Relaxed structures from a DFT study of the etch step (*O)Si(OH)3 + HCOOH(g) → *OH + Si(OCHO)(OH)3(g) (HCOOH breaking the last Si-O back bond; once the site has reacted with 2 H2O) on amorphous SiO2 with 4.1 OH per nm²

They can include metastable forms, forms that only their symmetry keeps from distorting, and reference structures, such as a clean host or a free molecule. Many lattices were held, and may come from another functional. Learned potentials proposed many of the starting structures, and made any amorphous part.

A slab (1 C, 18 H, 64 O and 29 Si atoms), relaxed in r2SCAN+rVV10 with the first 34 atoms held:
112
Lattice="12.0481 0 0 -0.1842 12.0409 0 0 0 27.5" pbc="T T F"
H 6.495 8.504 6
H 1.397 2.37 6.221
H 5.891 4.253 6.189
H 11.44 11.547 6.235
O 0.269 11.591 6.618
O 0.771 2.226 6.933
O 8.161 3.645 7.092
H 10.633 4.226 7.212
Si 6.606 3.958 7.436
Si 6.571 8.685 7.449
Si 0.771 0.764 7.654
O 7.192 10.182 7.743
H 2.94 4.14 7.884
Si 9.444 3.98 8.027
O 5.941 2.668 8.148
O 7.549 7.546 8.092
O 5.076 8.57 8.086
O 2.237 0.405 8.21
O 6.488 5.182 8.481
O 9.145 0.083 8.704
O 11.695 0.874 8.784
O 9.067 5.368 8.81
O 3.884 10.753 8.875
O 9.703 2.679 8.951
Si 7.654 6.183 8.968
Si 7.948 10.878 9
Si 3.326 0.06 9.347
Si 10.2 1.178 9.301
Si 4.285 9.267 9.312
O 8.806 9.659 9.647
O 2.968 8.441 9.835
O 6.863 11.426 10.101
O 5.329 9.28 10.562
O 2.308 11.819 10.685
Si 2.949 4.265 9.347
O 2.979 5.866 9.491
Si 5.35 2.511 9.64
O 4.485 1.142 9.666
O 4.322 3.698 9.96
O 1.727 3.588 10.207
O 7.351 6.456 10.541
O 6.6 2.665 10.648
Si 2.862 7.02 10.58
O 10.247 1.008 10.902
Si 9.273 9.53 11.199
O 1.46 6.779 11.352
O 10.832 9.876 11.388
O 4.177 7.038 11.563
Si 1.267 3.242 11.734
Si 7.149 11.537 11.719
O 11.714 3.018 11.759
O 8.99 8.051 11.763
O 9.048 3.123 11.885
Si 4.985 8.434 11.918
Si 10.363 2.167 12.034
Si 7.516 2.561 11.984
Si 7.678 7.129 11.974
O 8.415 10.597 12.05
Si 2.061 0.268 12.156
O 7.706 0.978 12.198
O 2.046 1.902 12.28
O 0.375 11.77 12.324
H 4.601 5.486 12.414
O 6.416 8.021 12.511
O 4.506 4.551 12.648
O 1.592 4.512 12.711
Si 11.651 10.398 12.674
Si 1.2 6.086 12.797
O 3.946 9.237 12.846
O 5.977 11.1 12.756
O 0.622 9.201 13.056
O 6.815 3.288 13.222
O 7.949 6.07 13.157
O 11.72 6.209 13.344
O 2.812 11.625 13.294
O 10.42 1.471 13.484
Si 5.372 3.807 13.773
O 2.049 7.034 13.83
O 10.686 10.829 13.906
H 3.648 2.345 14.042
Si 3.44 10.282 13.975
O 4.607 2.387 14.11
Si 1.316 8.425 14.308
Si 6.104 11.194 14.41
Si 10.662 0.278 14.548
H 5.796 1.266 14.719
Si 8.25 6.415 14.73
Si 11.211 6.717 14.818
O 9.692 7.2 14.76
O 6.53 0.655 14.944
O 2.364 9.488 14.913
O 4.663 10.668 14.932
O 7.265 10.217 14.979
O 5.594 4.751 15.054
H 8.086 10.698 15.212
O 0.135 7.936 15.312
H 7.187 8.306 15.28
O 11.993 0.746 15.365
O 7.149 7.344 15.428
O 9.356 0.087 15.496
O 8.497 5.009 15.543
H 8.84 0.885 15.707
H 5.804 4.323 15.908
H 9.407 4.982 15.894
O 11.222 5.479 15.89
H 8.115 3.45 15.958
H -0.029 4.964 16.036
H 0.197 0.221 16.128
O 8.165 2.563 16.422
C 7.065 2.365 17.138
O 6.121 3.118 17.189
H 7.117 1.422 17.697

A slab (1 C, 18 H, 64 O and 29 Si atoms), relaxed in r2SCAN+rVV10 with the first 34 atoms held:
112
Lattice="12.0481 0 0 -0.1842 12.0409 0 0 0 27.5" pbc="T T F"
H 6.495 8.504 6
H 1.397 2.37 6.221
H 5.891 4.253 6.189
H 11.44 11.547 6.235
O 0.269 11.591 6.618
O 0.771 2.226 6.933
O 8.161 3.645 7.092
H 10.633 4.226 7.212
Si 6.606 3.958 7.436
Si 6.571 8.685 7.449
Si 0.771 0.764 7.654
O 7.192 10.182 7.743
H 2.94 4.14 7.884
Si 9.444 3.98 8.027
O 5.941 2.668 8.148
O 7.549 7.546 8.092
O 5.076 8.57 8.086
O 2.237 0.405 8.21
O 6.488 5.182 8.481
O 9.145 0.083 8.704
O 11.695 0.874 8.784
O 9.067 5.368 8.81
O 3.884 10.753 8.875
O 9.703 2.679 8.951
Si 7.654 6.183 8.968
Si 7.948 10.878 9
Si 3.326 0.06 9.347
Si 10.2 1.178 9.301
Si 4.285 9.267 9.312
O 8.806 9.659 9.647
O 2.968 8.441 9.835
O 6.863 11.426 10.101
O 5.329 9.28 10.562
O 2.308 11.819 10.685
Si 2.934 4.26 9.341
O 2.911 5.857 9.501
Si 5.333 2.53 9.646
O 4.472 1.159 9.659
O 4.311 3.725 9.992
O 1.719 3.52 10.15
O 7.376 6.413 10.555
Si 2.828 7.027 10.579
O 6.552 2.692 10.698
O 10.273 1.017 10.902
Si 9.26 9.512 11.202
O 1.418 6.833 11.35
O 10.807 9.886 11.435
O 4.144 7.022 11.555
O 11.707 3.073 11.734
Si 1.265 3.234 11.69
O 8.991 8.027 11.73
Si 7.14 11.518 11.714
O 9.046 3.136 11.834
Si 4.981 8.405 11.903
Si 10.373 2.199 12.008
Si 7.535 2.533 11.959
Si 7.69 7.091 11.994
O 8.374 10.549 12.063
Si 2.056 0.251 12.159
O 7.761 0.956 12.155
O 2.004 1.887 12.268
O 0.383 11.733 12.357
O 6.412 7.987 12.484
O 1.661 4.534 12.596
H 4.8 5.602 12.575
Si 11.61 10.397 12.735
O 5.94 11.137 12.733
O 5.524 5.01 12.821
Si 1.219 6.088 12.781
O 3.948 9.221 12.83
O 0.53 9.173 13.162
O 6.925 3.154 13.338
O 8.076 6.168 13.259
O 2.826 11.616 13.288
O 11.766 6.162 13.399
O 10.435 1.54 13.471
O 4.613 2.405 13.593
H 3.657 2.345 13.719
O 2.096 7.038 13.795
O 10.64 10.9 13.94
Si 5.194 3.914 13.984
Si 3.45 10.264 13.961
H 7.503 2.919 14.167
Si 1.338 8.395 14.343
H 5.631 1.339 14.42
Si 6.048 11.283 14.384
Si 10.654 0.364 14.556
O 3.761 4.493 14.616
O 6.317 0.773 14.847
Si 8.317 6.714 14.791
O 9.817 7.374 14.786
H 3.757 5.409 14.906
Si 11.258 6.696 14.869
O 2.383 9.476 14.909
O 4.671 10.629 14.925
O 7.289 10.441 14.986
H 7.266 8.701 15.141
H 8.074 10.982 15.227
O 7.199 7.738 15.291
O 11.995 0.813 15.363
O 0.261 7.827 15.41
O 9.336 0.259 15.508
O 7.949 2.798 15.547
O 5.984 3.917 15.525
H 8.818 1.073 15.649
O 8.334 5.481 15.842
H 11.845 4.764 15.888
O 11.149 5.426 15.891
H 9.213 5.11 16.005
H 0.231 0.264 16.098
C 7.04 3.423 16.099
H 7.046 3.578 17.182

A slab (1 C, 18 H, 64 O and 29 Si atoms), relaxed in r2SCAN+rVV10 with the first 34 atoms held:
112
Lattice="12.0481 0 0 -0.1842 12.0409 0 0 0 27.5" pbc="T T F"
H 6.495 8.504 6
H 1.397 2.37 6.221
H 5.891 4.253 6.189
H 11.44 11.547 6.235
O 0.269 11.591 6.618
O 0.771 2.226 6.933
O 8.161 3.645 7.092
H 10.633 4.226 7.212
Si 6.606 3.958 7.436
Si 6.571 8.685 7.449
Si 0.771 0.764 7.654
O 7.192 10.182 7.743
H 2.94 4.14 7.884
Si 9.444 3.98 8.027
O 5.941 2.668 8.148
O 7.549 7.546 8.092
O 5.076 8.57 8.086
O 2.237 0.405 8.21
O 6.488 5.182 8.481
O 9.145 0.083 8.704
O 11.695 0.874 8.784
O 9.067 5.368 8.81
O 3.884 10.753 8.875
O 9.703 2.679 8.951
Si 7.654 6.183 8.968
Si 7.948 10.878 9
Si 3.326 0.06 9.347
Si 10.2 1.178 9.301
Si 4.285 9.267 9.312
O 8.806 9.659 9.647
O 2.968 8.441 9.835
O 6.863 11.426 10.101
O 5.329 9.28 10.562
O 2.308 11.819 10.685
Si 2.935 4.264 9.347
O 2.936 5.862 9.495
Si 5.337 2.526 9.642
O 4.478 1.153 9.66
O 4.307 3.711 9.998
O 1.708 3.554 10.168
O 7.359 6.47 10.527
Si 2.857 7.023 10.585
O 6.575 2.687 10.665
O 10.237 1.019 10.904
Si 9.283 9.538 11.195
O 1.436 6.829 11.342
O 10.837 9.891 11.393
O 4.159 7.027 11.561
Si 1.259 3.238 11.706
Si 7.157 11.536 11.715
O 11.701 3.038 11.756
O 8.997 8.067 11.773
O 9.03 3.125 11.914
Si 4.987 8.395 11.91
Si 10.357 2.175 12.038
Si 7.494 2.565 11.99
Si 7.695 7.122 11.958
O 8.434 10.611 12.051
Si 2.065 0.272 12.157
O 7.68 0.981 12.187
O 2.028 1.902 12.26
O 0.375 11.782 12.321
O 6.421 7.975 12.505
O 1.614 4.537 12.635
Si 11.639 10.424 12.687
Si 1.175 6.096 12.761
O 6.018 11.061 12.771
O 4.007 9.224 12.891
O 8.045 6.02 13.071
O 0.6 9.224 13.083
O 6.717 3.262 13.226
O 11.703 6.201 13.323
O 2.819 11.607 13.281
O 10.423 1.482 13.486
H 4.994 3.628 13.811
O 2.027 7.036 13.825
H 7.286 3.595 13.949
O 10.672 10.882 13.912
Si 3.459 10.286 13.985
O 4.149 4.043 14.065
Si 1.285 8.432 14.321
Si 6.203 10.944 14.406
Si 10.779 0.345 14.584
Si 8.29 6.107 14.676
O 7.115 9.651 14.817
Si 11.285 6.56 14.879
O 2.378 9.471 14.912
H 8.064 9.81 14.886
O 4.689 10.725 14.939
O 9.708 6.859 14.95
O 7.121 0.178 15.069
H 1.805 2.02 15.112
O 0.202 0.766 15.178
O 8.316 4.549 15.181
H 2.529 5.75 15.228
H 6.933 7.791 15.242
H 6.621 0.983 15.348
O 0.104 7.899 15.305
Si 3.349 3.699 15.41
O 7.094 6.854 15.445
H 8.761 0.283 15.574
O 2.608 2.284 15.583
H 9.122 4.227 15.599
O 2.297 4.92 15.675
O 9.718 0.32 15.787
O 5.739 2.235 15.835
O 11.566 5.309 15.861
H 0.448 5.027 15.953
H 0.417 0.435 16.055
C 5.458 2.984 16.752
O 4.392 3.746 16.755
H 6.073 3.096 17.654

A slab (1 C, 18 H, 64 O and 29 Si atoms), relaxed in r2SCAN+rVV10 with the first 34 atoms held:
112
Lattice="12.0481 0 0 -0.1842 12.0409 0 0 0 27.5" pbc="T T F"
H 6.495 8.504 6
H 1.397 2.37 6.221
H 5.891 4.253 6.189
H 11.44 11.547 6.235
O 0.269 11.591 6.618
O 0.771 2.226 6.933
O 8.161 3.645 7.092
H 10.633 4.226 7.212
Si 6.606 3.958 7.436
Si 6.571 8.685 7.449
Si 0.771 0.764 7.654
O 7.192 10.182 7.743
H 2.94 4.14 7.884
Si 9.444 3.98 8.027
O 5.941 2.668 8.148
O 7.549 7.546 8.092
O 5.076 8.57 8.086
O 2.237 0.405 8.21
O 6.488 5.182 8.481
O 9.145 0.083 8.704
O 11.695 0.874 8.784
O 9.067 5.368 8.81
O 3.884 10.753 8.875
O 9.703 2.679 8.951
Si 7.654 6.183 8.968
Si 7.948 10.878 9
Si 3.326 0.06 9.347
Si 10.2 1.178 9.301
Si 4.285 9.267 9.312
O 8.806 9.659 9.647
O 2.968 8.441 9.835
O 6.863 11.426 10.101
O 5.329 9.28 10.562
O 2.308 11.819 10.685
Si 2.96 4.274 9.357
O 2.969 5.872 9.502
Si 5.351 2.514 9.637
O 4.479 1.15 9.662
O 4.328 3.703 10.011
O 1.728 3.598 10.203
O 7.359 6.475 10.523
O 6.66 2.654 10.567
Si 2.857 7.025 10.601
O 10.254 1.016 10.905
Si 9.288 9.556 11.195
O 1.45 6.788 11.376
O 10.85 9.89 11.382
O 4.157 7.04 11.581
Si 1.28 3.255 11.734
Si 7.159 11.563 11.719
O 11.724 3.042 11.784
O 8.989 8.088 11.775
Si 7.525 2.594 11.93
O 9.069 3.118 11.894
Si 4.992 8.406 11.918
Si 10.386 2.165 12.048
Si 7.702 7.124 11.952
O 8.452 10.65 12.043
Si 2.073 0.279 12.151
O 7.655 1.014 12.221
O 2.043 1.905 12.249
O 0.381 11.795 12.345
O 6.425 7.97 12.51
O 1.647 4.525 12.711
Si 11.659 10.416 12.675
Si 1.201 6.094 12.826
O 6.033 11.074 12.782
O 4.025 9.245 12.902
O 6.752 3.436 13.045
O 8.067 6.013 13.051
O 0.635 9.229 13.066
O 2.812 11.621 13.289
O 11.725 6.183 13.401
O 10.461 1.453 13.493
O 4.704 2.091 13.861
O 2.039 7.054 13.859
O 10.675 10.852 13.894
Si 3.464 10.305 13.991
H 3.85 1.968 14.305
Si 5.721 3.267 14.278
Si 1.309 8.45 14.329
Si 6.191 10.973 14.42
Si 10.737 0.29 14.587
O 4.95 4.654 14.604
Si 8.335 6.187 14.644
O 9.65 7.147 14.806
O 7.061 9.653 14.844
H 8.022 9.739 14.804
H 5.461 5.422 14.904
Si 11.206 6.704 14.881
O 2.389 9.496 14.922
O 4.677 10.768 14.949
O 7.126 0.174 15.117
H 1.485 1.496 15.23
O 2.304 2.082 15.227
H 6.823 7.748 15.179
H 6.803 1.1 15.257
O 8.605 4.729 15.32
O 0.099 7.977 15.309
O 0.122 0.616 15.361
O 7.017 6.809 15.357
H 8.702 0.229 15.58
O 6.596 2.726 15.562
H 2.829 3.995 15.563
C 1.99 3.29 15.665
H 7.395 3.264 15.718
H 9.486 4.679 15.737
O 9.666 0.273 15.774
O 11.214 5.514 15.972
O 0.903 3.567 16.125
H 11.971 4.897 16.084
H 12.006 0.742 16.304

A slab (1 C, 18 H, 64 O and 29 Si atoms), relaxed in r2SCAN+rVV10 with the first 34 atoms held:
112
Lattice="12.0481 0 0 -0.1842 12.0409 0 0 0 27.5" pbc="T T F"
H 6.495 8.504 6
H 1.397 2.37 6.221
H 5.891 4.253 6.189
H 11.44 11.547 6.235
O 0.269 11.591 6.618
O 0.771 2.226 6.933
O 8.161 3.645 7.092
H 10.633 4.226 7.212
Si 6.606 3.958 7.436
Si 6.571 8.685 7.449
Si 0.771 0.764 7.654
O 7.192 10.182 7.743
H 2.94 4.14 7.884
Si 9.444 3.98 8.027
O 5.941 2.668 8.148
O 7.549 7.546 8.092
O 5.076 8.57 8.086
O 2.237 0.405 8.21
O 6.488 5.182 8.481
O 9.145 0.083 8.704
O 11.695 0.874 8.784
O 9.067 5.368 8.81
O 3.884 10.753 8.875
O 9.703 2.679 8.951
Si 7.654 6.183 8.968
Si 7.948 10.878 9
Si 3.326 0.06 9.347
Si 10.2 1.178 9.301
Si 4.285 9.267 9.312
O 8.806 9.659 9.647
O 2.968 8.441 9.835
O 6.863 11.426 10.101
O 5.329 9.28 10.562
O 2.308 11.819 10.685
Si 2.96 4.268 9.357
O 2.989 5.866 9.512
Si 5.35 2.51 9.635
O 4.478 1.149 9.657
O 4.326 3.698 10.02
O 1.722 3.586 10.19
O 7.358 6.461 10.537
O 6.657 2.651 10.561
Si 2.858 7.026 10.6
O 10.266 1.022 10.902
Si 9.275 9.547 11.203
O 1.446 6.782 11.359
O 10.833 9.876 11.412
O 4.153 7.043 11.603
Si 1.276 3.25 11.725
Si 7.16 11.576 11.716
O 11.721 3.052 11.799
O 8.986 8.073 11.766
Si 7.544 2.6 11.909
O 9.077 3.148 11.854
Si 4.989 8.427 11.926
Si 10.376 2.177 12.04
Si 7.689 7.129 11.97
O 8.43 10.638 12.044
Si 2.044 0.268 12.143
O 7.708 1.024 12.191
O 2.018 1.894 12.248
O 0.358 11.777 12.314
O 6.423 8.01 12.508
O 1.687 4.52 12.684
Si 11.655 10.401 12.696
Si 1.214 6.083 12.811
O 6.001 11.16 12.775
O 4.018 9.273 12.894
O 6.786 3.444 13.031
O 8.001 6.067 13.13
O 0.629 9.213 13.091
H 4.564 5.302 13.229
O 2.766 11.62 13.298
O 11.749 6.14 13.394
O 10.39 1.461 13.482
O 4.662 2.09 13.522
O 2.069 7.044 13.825
O 10.714 10.854 13.937
H 3.826 1.882 13.962
Si 5.506 3.388 14.008
O 4.691 4.785 14.033
Si 3.448 10.313 13.995
Si 1.324 8.42 14.338
Si 6.137 11.184 14.418
Si 10.65 0.289 14.58
Si 8.27 6.354 14.719
O 9.706 7.132 14.806
Si 11.232 6.641 14.883
O 2.399 9.477 14.927
O 7.182 10.025 14.892
O 4.647 10.833 14.939
O 6.897 0.513 15.058
H 1.59 1.245 15.25
H 7.04 8.176 15.178
H 8.036 10.332 15.229
H 6.418 1.344 15.259
O 2.37 1.871 15.251
O 0.148 7.897 15.326
H 8.53 0.497 15.415
O 12.016 0.689 15.416
O 7.11 7.231 15.397
O 6.015 3.071 15.531
O 8.331 4.912 15.485
O 9.437 0.183 15.626
C 1.964 3.068 15.634
H 2.761 3.82 15.558
H 6.745 3.648 15.819
H 11.891 1.494 15.946
H 9.193 4.735 15.89
O 11.227 5.425 15.947
O 0.835 3.307 16.023
H 11.95 4.772 16.018

A slab (1 C, 18 H, 64 O and 29 Si atoms), relaxed in r2SCAN+rVV10 with the first 34 atoms held:
112
Lattice="12.0481 0 0 -0.1842 12.0409 0 0 0 27.5" pbc="T T F"
H 6.495 8.504 6
H 1.397 2.37 6.221
H 5.891 4.253 6.189
H 11.44 11.547 6.235
O 0.269 11.591 6.618
O 0.771 2.226 6.933
O 8.161 3.645 7.092
H 10.633 4.226 7.212
Si 6.606 3.958 7.436
Si 6.571 8.685 7.449
Si 0.771 0.764 7.654
O 7.192 10.182 7.743
H 2.94 4.14 7.884
Si 9.444 3.98 8.027
O 5.941 2.668 8.148
O 7.549 7.546 8.092
O 5.076 8.57 8.086
O 2.237 0.405 8.21
O 6.488 5.182 8.481
O 9.145 0.083 8.704
O 11.695 0.874 8.784
O 9.067 5.368 8.81
O 3.884 10.753 8.875
O 9.703 2.679 8.951
Si 7.654 6.183 8.968
Si 7.948 10.878 9
Si 3.326 0.06 9.347
Si 10.2 1.178 9.301
Si 4.285 9.267 9.312
O 8.806 9.659 9.647
O 2.968 8.441 9.835
O 6.863 11.426 10.101
O 5.329 9.28 10.562
O 2.308 11.819 10.685
Si 2.929 4.275 9.349
O 2.946 5.875 9.498
Si 5.339 2.526 9.639
O 4.479 1.151 9.666
O 4.306 3.712 9.962
O 1.704 3.603 10.209
O 7.353 6.484 10.527
O 6.59 2.708 10.641
Si 2.842 7.025 10.594
O 10.238 1.003 10.9
Si 9.292 9.565 11.198
O 1.444 6.795 11.377
O 10.853 9.897 11.393
O 4.163 7.024 11.571
Si 1.257 3.251 11.74
Si 7.157 11.556 11.715
O 11.707 2.999 11.789
O 8.986 8.098 11.774
O 9.046 3.122 11.864
Si 4.987 8.415 11.915
Si 10.348 2.155 12.039
Si 7.506 2.599 11.975
Si 7.701 7.138 11.959
O 8.463 10.666 12.039
Si 2.071 0.288 12.149
O 7.637 1.01 12.202
O 2.053 1.916 12.257
O 0.381 11.805 12.337
H 4.529 5.27 12.481
O 6.412 7.978 12.523
O 1.557 4.527 12.72
Si 11.677 10.419 12.679
O 4.391 4.362 12.786
Si 1.165 6.102 12.824
O 6.022 11.047 12.762
O 3.978 9.235 12.865
O 0.66 9.23 13.046
O 8.042 6.032 13.067
O 6.833 3.363 13.208
O 2.815 11.63 13.287
O 11.696 6.225 13.393
O 10.356 1.433 13.478
Si 5.377 3.662 13.859
O 2.029 7.044 13.856
O 10.735 10.838 13.932
Si 3.45 10.293 13.974
O 4.834 2.15 14.167
Si 1.308 8.45 14.323
Si 6.162 11.07 14.409
H 3.939 1.972 14.493
Si 10.603 0.262 14.571
Si 8.363 6.202 14.658
H 6.154 1.19 14.793
O 9.664 7.18 14.816
Si 11.209 6.727 14.89
O 2.384 9.496 14.917
O 7.198 9.937 14.939
O 4.67 10.719 14.927
O 6.802 0.474 14.986
H 8.073 10.259 15.207
H 1.487 1.27 15.292
O 2.283 1.878 15.318
O 5.456 4.456 15.26
O 8.64 4.744 15.284
H 6.934 7.824 15.259
O 0.103 8.001 15.309
H 8.476 0.517 15.368
H 5.839 5.342 15.356
O 7.072 6.872 15.392
O 11.93 0.69 15.46
O 9.344 0.102 15.556
C 1.902 3.085 15.698
H 2.731 3.807 15.668
H 9.452 4.702 15.812
H 11.76 1.473 16.008
O 0.771 3.359 16.046
H -0.071 4.872 16.035
O 11.268 5.542 15.985

A slab (1 C, 18 H, 64 O and 29 Si atoms), relaxed in r2SCAN+rVV10 with the first 34 atoms held:
112
Lattice="12.0481 0 0 -0.1842 12.0409 0 0 0 27.5" pbc="T T F"
H 6.495 8.504 6
H 1.397 2.37 6.221
H 5.891 4.253 6.189
H 11.44 11.547 6.235
O 0.269 11.591 6.618
O 0.771 2.226 6.933
O 8.161 3.645 7.092
H 10.633 4.226 7.212
Si 6.606 3.958 7.436
Si 6.571 8.685 7.449
Si 0.771 0.764 7.654
O 7.192 10.182 7.743
H 2.94 4.14 7.884
Si 9.444 3.98 8.027
O 5.941 2.668 8.148
O 7.549 7.546 8.092
O 5.076 8.57 8.086
O 2.237 0.405 8.21
O 6.488 5.182 8.481
O 9.145 0.083 8.704
O 11.695 0.874 8.784
O 9.067 5.368 8.81
O 3.884 10.753 8.875
O 9.703 2.679 8.951
Si 7.654 6.183 8.968
Si 7.948 10.878 9
Si 3.326 0.06 9.347
Si 10.2 1.178 9.301
Si 4.285 9.267 9.312
O 8.806 9.659 9.647
O 2.968 8.441 9.835
O 6.863 11.426 10.101
O 5.329 9.28 10.562
O 2.308 11.819 10.685
Si 2.958 4.262 9.35
O 2.958 5.861 9.504
O 4.477 1.159 9.659
Si 5.359 2.521 9.653
O 4.338 3.724 10
O 1.737 3.544 10.183
O 7.34 6.469 10.528
O 6.655 2.712 10.604
Si 2.853 7.023 10.591
O 10.268 1.009 10.901
Si 9.286 9.544 11.193
O 1.45 6.786 11.362
O 10.849 9.86 11.382
O 4.169 7.027 11.575
Si 1.274 3.237 11.718
Si 7.161 11.555 11.715
O 11.728 3.027 11.79
O 8.995 8.068 11.753
Si 7.562 2.584 11.939
O 9.093 3.137 11.866
Si 7.689 7.143 11.948
Si 4.987 8.421 11.921
Si 10.384 2.154 12.046
O 8.431 10.618 12.04
Si 2.043 0.232 12.158
O 7.723 1.003 12.168
O 2.021 1.876 12.272
O 0.36 11.747 12.326
O 6.424 8.008 12.51
O 4.63 2.356 12.727
O 1.698 4.51 12.654
Si 11.642 10.373 12.691
H 3.666 2.26 12.757
H 4.664 5.442 12.849
Si 1.229 6.07 12.809
O 6.008 11.137 12.779
O 4.004 9.246 12.887
O 8.016 6.061 13.086
O 0.606 9.183 13.102
O 6.903 3.347 13.197
O 2.801 11.6 13.284
O 11.762 6.129 13.386
O 10.397 1.45 13.492
Si 5.349 3.432 13.702
O 4.784 4.945 13.669
O 2.081 7.032 13.821
O 10.643 10.813 13.884
Si 3.45 10.287 14
Si 1.329 8.402 14.339
Si 6.129 11.192 14.426
Si 10.628 0.244 14.566
Si 8.318 6.309 14.666
O 9.741 7.071 14.824
H 8.012 4.136 14.851
Si 11.278 6.598 14.895
O 2.387 9.47 14.924
O 7.234 10.108 14.944
O 4.659 10.771 14.946
O 6.765 0.596 15.004
H 6.149 1.332 15.212
O 5.32 2.918 15.241
H 7.25 8.222 15.212
H 8.072 10.505 15.243
O 0.176 7.857 15.344
O 12.003 0.502 15.387
H 8.505 0.596 15.361
O 8.399 4.853 15.374
O 7.196 7.257 15.368
O 9.345 0.131 15.544
H 5.554 7.012 15.78
H 5.106 3.588 15.926
O 4.578 7.134 15.931
H 0.006 1.246 15.99
O 11.459 5.386 15.953
H 10.654 4.886 16.134
C 4.049 6.042 16.431
H 2.963 6.154 16.568
O 4.653 5.032 16.731

A slab (14 H, 59 O and 28 Si atoms), relaxed in r2SCAN+rVV10 with the first 34 atoms held:
101
Lattice="12.0481 0 0 -0.1842 12.0409 0 0 0 27.5" pbc="T T F"
H 6.495 8.504 6
H 1.397 2.37 6.221
H 5.891 4.253 6.189
H 11.44 11.547 6.236
O 0.269 11.59 6.618
O 0.771 2.226 6.933
O 8.161 3.645 7.092
H 10.634 4.226 7.212
Si 6.606 3.958 7.436
Si 6.571 8.685 7.449
Si 0.771 0.764 7.654
O 7.192 10.182 7.744
H 2.94 4.14 7.884
Si 9.444 3.98 8.027
O 5.941 2.668 8.148
O 7.549 7.546 8.092
O 5.076 8.57 8.086
O 2.237 0.405 8.21
O 6.488 5.182 8.481
O 9.145 0.083 8.704
O 11.695 0.874 8.784
O 9.067 5.368 8.81
O 3.884 10.753 8.875
O 9.703 2.679 8.951
Si 7.654 6.183 8.968
Si 7.948 10.878 9
Si 3.326 0.06 9.346
Si 10.2 1.178 9.301
Si 4.285 9.267 9.312
O 8.806 9.659 9.647
O 2.968 8.441 9.835
O 6.863 11.426 10.101
O 5.329 9.28 10.562
O 2.308 11.819 10.685
Si 2.941 4.27 9.352
O 2.973 5.868 9.496
Si 5.344 2.521 9.649
O 4.485 1.148 9.661
O 4.309 3.701 10.002
O 1.707 3.587 10.189
O 7.348 6.469 10.527
Si 2.871 7.023 10.592
O 6.579 2.681 10.686
O 10.262 1.04 10.905
Si 9.286 9.525 11.192
O 1.456 6.796 11.352
O 10.839 9.892 11.369
O 4.171 7.04 11.576
Si 1.278 3.249 11.732
Si 7.158 11.522 11.708
O 11.719 3.053 11.812
O 9.02 8.042 11.753
O 9.043 3.141 11.916
Si 7.693 7.137 11.949
Si 4.992 8.414 11.922
Si 7.524 2.542 11.995
Si 2.054 0.278 12.149
Si 10.371 2.183 12.054
O 8.4 10.561 12.058
O 7.757 0.959 12.153
O 2.048 1.904 12.244
O 0.363 11.79 12.321
O 6.443 8.025 12.502
O 1.688 4.527 12.675
Si 11.653 10.409 12.663
Si 1.219 6.083 12.79
O 5.974 11.15 12.755
O 4.017 9.243 12.902
O 0.631 9.22 13.047
O 8.005 6.044 13.087
O 6.751 3.07 13.319
O 2.799 11.615 13.274
O 11.741 6.145 13.353
O 10.396 1.457 13.492
O 2.045 7.043 13.833
H 7.206 3.685 13.927
O 10.666 10.817 13.882
Si 3.443 10.301 13.985
Si 1.299 8.431 14.304
H 6.539 1.458 14.37
Si 6.106 11.222 14.399
Si 10.621 0.255 14.553
Si 8.236 6.266 14.683
O 6.733 0.666 14.906
Si 11.297 6.572 14.881
O 9.724 6.862 14.93
O 2.367 9.487 14.912
O 4.641 10.801 14.939
O 7.181 10.161 14.996
O 8.056 4.733 15.223
H 8.055 10.548 15.195
H 8.504 0.577 15.35
O 0.097 7.927 15.277
H 7.174 8.186 15.257
O 11.941 0.682 15.4
O 7.159 7.224 15.392
O 9.32 0.064 15.504
O 11.565 5.378 15.944
H 0.412 5.069 16.096
H 0.135 0.138 16.153
H 8.143 4.555 16.162
